Relaxed surfaces of RuCoO4 (Cmmm)

Miller indices refer to the conventional cell with roughly a = 6.2 Å, b = 6.2 Å, c = 3.1 Å. A slab's termination, or an adsorbate's site, needn't be the most stable one. Unless it was free, the lattice is the bulk crystal's, which may come from another functional.

A (100) slab (6 Co, 24 O and 6 Ru atoms), relaxed in r2SCAN:
36
Lattice="5.9571 0 0 0 6.1252 0 0 0 23.1503" pbc="T T F"
O 1.489 0 7.248
O 4.468 0 7.248
O 0 1.932 8.331
O 2.979 1.932 8.331
O 0 4.193 8.331
O 2.979 4.193 8.331
Ru 0 0 8.396
Ru 2.979 0 8.396
Co 1.489 3.063 8.528
Co 4.468 3.063 8.528
O 1.489 0 9.702
O 4.468 0 9.702
O 1.489 3.063 10.33
O 4.468 3.063 10.33
Co 1.489 0 11.575
Co 4.468 0 11.575
O 0 1.172 11.575
O 2.979 1.172 11.575
Ru 0 3.063 11.575
Ru 2.979 3.063 11.575
O 0 4.953 11.575
O 2.979 4.953 11.575
O 1.489 3.063 12.821
O 4.468 3.063 12.821
O 1.489 0 13.449
O 4.468 0 13.449
Co 1.489 3.063 14.622
Co 4.468 3.063 14.622
Ru 0 0 14.755
Ru 2.979 0 14.755
O 0 1.932 14.819
O 2.979 1.932 14.819
O 0 4.193 14.819
O 2.979 4.193 14.819
O 1.489 0 15.903
O 4.468 0 15.903

A (100) slab with OH added as an adsorbate (12 Co, 1 H, 49 O and 12 Ru atoms, net moment 1.1 μB), relaxed in r2SCAN with the first 44 atoms held:
74
Lattice="5.9571 6.1252 0 -5.9571 6.1252 0 0 0 23.1503" pbc="T T F"
O -4.468 6.125 5.998
O -1.489 6.125 5.998
O 1.489 6.125 5.998
O 4.468 6.125 5.998
Ru 0 0 7.146
O 0 1.932 7.081
O -2.979 4.193 7.081
O 0 4.193 7.081
O 2.979 4.193 7.081
Ru -2.979 6.125 7.146
Ru 0 6.125 7.146
Ru 2.979 6.125 7.146
O -2.979 8.058 7.081
O 0 8.058 7.081
O 2.979 8.058 7.081
O 0 10.318 7.081
Co -1.489 3.063 7.278
Co 1.489 3.063 7.278
Co -1.489 9.188 7.278
Co 1.489 9.188 7.278
O -4.468 6.125 8.452
O -1.489 6.125 8.452
O 1.489 6.125 8.452
O 4.468 6.125 8.452
O -1.489 3.063 9.08
O 1.489 3.063 9.08
O -1.489 9.188 9.08
O 1.489 9.188 9.08
O 0 1.172 10.325
Ru -2.979 3.063 10.325
Ru 0 3.063 10.325
Ru 2.979 3.063 10.325
O -2.979 4.953 10.325
O 0 4.953 10.325
O 2.979 4.953 10.325
Co -4.468 6.125 10.325
Co -1.489 6.125 10.325
Co 1.489 6.125 10.325
Co 4.468 6.125 10.325
O -2.979 7.297 10.325
O 0 7.297 10.325
O 2.979 7.297 10.325
Ru 0 9.188 10.325
O 0 11.078 10.325
O -1.49 3.063 11.571
O 1.483 3.056 11.556
O -1.493 9.189 11.606
O 1.499 9.193 11.553
O -4.466 6.132 12.199
O -1.494 6.118 12.201
O 1.49 6.119 12.194
O 4.466 6.133 12.201
Co 1.475 3.062 13.35
Co 1.495 9.19 13.346
Co -1.494 3.062 13.376
O 2.948 4.191 13.514
Ru -2.981 6.126 13.508
Ru 0.001 6.134 13.502
Ru 2.979 6.119 13.503
O 0.027 8.053 13.457
Co -1.486 9.186 13.514
O 0.037 10.325 13.503
Ru 0.003 12.244 13.509
O -0.004 1.931 13.567
O -2.983 4.192 13.572
O 0.001 4.193 13.564
O -3.015 8.057 13.569
O 2.967 8.061 13.573
O -1.485 6.147 14.646
O 4.466 6.11 14.644
O -4.47 6.127 14.663
O 1.485 6.124 14.654
O -1.41 9.2 15.276
H -2.281 8.939 15.609

A (100) slab (12 Co, 48 O and 12 Ru atoms), relaxed in r2SCAN with the first 44 atoms held:
72
Lattice="5.9571 6.1252 0 -5.9571 6.1252 0 0 0 23.1503" pbc="T T F"
O -4.468 6.125 5.998
O -1.489 6.125 5.998
O 1.489 6.125 5.998
O 4.468 6.125 5.998
Ru 0 0 7.146
O 0 1.932 7.081
O -2.979 4.193 7.081
O 0 4.193 7.081
O 2.979 4.193 7.081
Ru -2.979 6.125 7.146
Ru 0 6.125 7.146
Ru 2.979 6.125 7.146
O -2.979 8.058 7.081
O 0 8.058 7.081
O 2.979 8.058 7.081
O 0 10.318 7.081
Co -1.489 3.063 7.278
Co 1.489 3.063 7.278
Co -1.489 9.188 7.278
Co 1.489 9.188 7.278
O -4.468 6.125 8.452
O -1.489 6.125 8.452
O 1.489 6.125 8.452
O 4.468 6.125 8.452
O -1.489 3.063 9.08
O 1.489 3.063 9.08
O -1.489 9.188 9.08
O 1.489 9.188 9.08
O 0 1.172 10.325
Ru -2.979 3.063 10.325
Ru 0 3.063 10.325
Ru 2.979 3.063 10.325
O -2.979 4.953 10.325
O 0 4.953 10.325
O 2.979 4.953 10.325
Co -4.468 6.125 10.325
Co -1.489 6.125 10.325
Co 1.489 6.125 10.325
Co 4.468 6.125 10.325
O -2.979 7.297 10.325
O 0 7.297 10.325
O 2.979 7.297 10.325
Ru 0 9.188 10.325
O 0 11.078 10.325
O -1.489 3.063 11.568
O 1.489 3.063 11.571
O -1.489 9.188 11.568
O 1.489 9.188 11.571
O -4.468 6.125 12.205
O -1.489 6.125 12.202
O 1.489 6.125 12.205
O 4.468 6.125 12.202
Co -1.489 3.063 13.375
Co 1.489 3.063 13.378
Co -1.489 9.188 13.375
Co 1.489 9.188 13.378
Ru -2.978 6.131 13.511
Ru -0.001 6.12 13.511
Ru 2.979 6.131 13.511
Ru -0.001 12.245 13.511
O -0.008 1.936 13.577
O -2.971 4.189 13.578
O -0.002 4.191 13.571
O 2.986 4.189 13.579
O -2.977 8.059 13.57
O -0.008 8.062 13.577
O 2.98 8.059 13.57
O -0.002 10.317 13.571
O -4.468 6.126 14.658
O -1.489 6.126 14.66
O 1.489 6.126 14.658
O 4.468 6.126 14.66

A (100) slab with O2H added as an adsorbate (12 Co, 1 H, 50 O and 12 Ru atoms, net moment 3 μB), relaxed in r2SCAN with the first 44 atoms held:
75
Lattice="5.9571 6.1252 0 -5.9571 6.1252 0 0 0 23.1503" pbc="T T F"
O -4.468 6.125 5.998
O -1.489 6.125 5.998
O 1.489 6.125 5.998
O 4.468 6.125 5.998
Ru 0 0 7.146
O 0 1.932 7.081
O -2.979 4.193 7.081
O 0 4.193 7.081
O 2.979 4.193 7.081
Ru -2.979 6.125 7.146
Ru 0 6.125 7.146
Ru 2.979 6.125 7.146
O -2.979 8.058 7.081
O 0 8.058 7.081
O 2.979 8.058 7.081
O 0 10.318 7.081
Co -1.489 3.063 7.278
Co 1.489 3.063 7.278
Co -1.489 9.188 7.278
Co 1.489 9.188 7.278
O -4.468 6.125 8.452
O -1.489 6.125 8.452
O 1.489 6.125 8.452
O 4.468 6.125 8.452
O -1.489 3.063 9.08
O 1.489 3.063 9.08
O -1.489 9.188 9.08
O 1.489 9.188 9.08
O 0 1.172 10.325
Ru -2.979 3.063 10.325
Ru 0 3.063 10.325
Ru 2.979 3.063 10.325
O -2.979 4.953 10.325
O 0 4.953 10.325
O 2.979 4.953 10.325
Co -4.468 6.125 10.325
Co -1.489 6.125 10.325
Co 1.489 6.125 10.325
Co 4.468 6.125 10.325
O -2.979 7.297 10.325
O 0 7.297 10.325
O 2.979 7.297 10.325
Ru 0 9.188 10.325
O 0 11.078 10.325
O -1.491 3.067 11.569
O 1.485 3.07 11.564
O -1.489 9.191 11.584
O 1.492 9.193 11.564
O -4.457 6.1 12.19
O -1.48 6.104 12.199
O 1.489 6.101 12.21
O 4.443 6.116 12.179
Co -1.496 3.047 13.371
Co 1.478 3.051 13.372
Co 1.492 9.177 13.376
Ru 0.011 12.238 13.425
O -0.016 1.885 13.48
Ru -2.996 6.113 13.533
Ru -0.027 6.124 13.505
Ru 2.983 6.105 13.477
O -3.009 8.044 13.518
O 0.023 8.042 13.524
Co -1.502 9.17 13.48
O -0.011 10.344 13.512
O -2.981 4.172 13.601
O -0.008 4.168 13.602
O 2.964 4.19 13.587
O 2.98 8.04 13.561
O 1.486 6.117 14.604
O -4.46 6.128 14.666
O -1.497 6.133 14.674
O 4.46 6.165 14.838
H 4.526 5.381 15.43
O -1.494 9.003 15.392
O -1.189 9.969 16.134
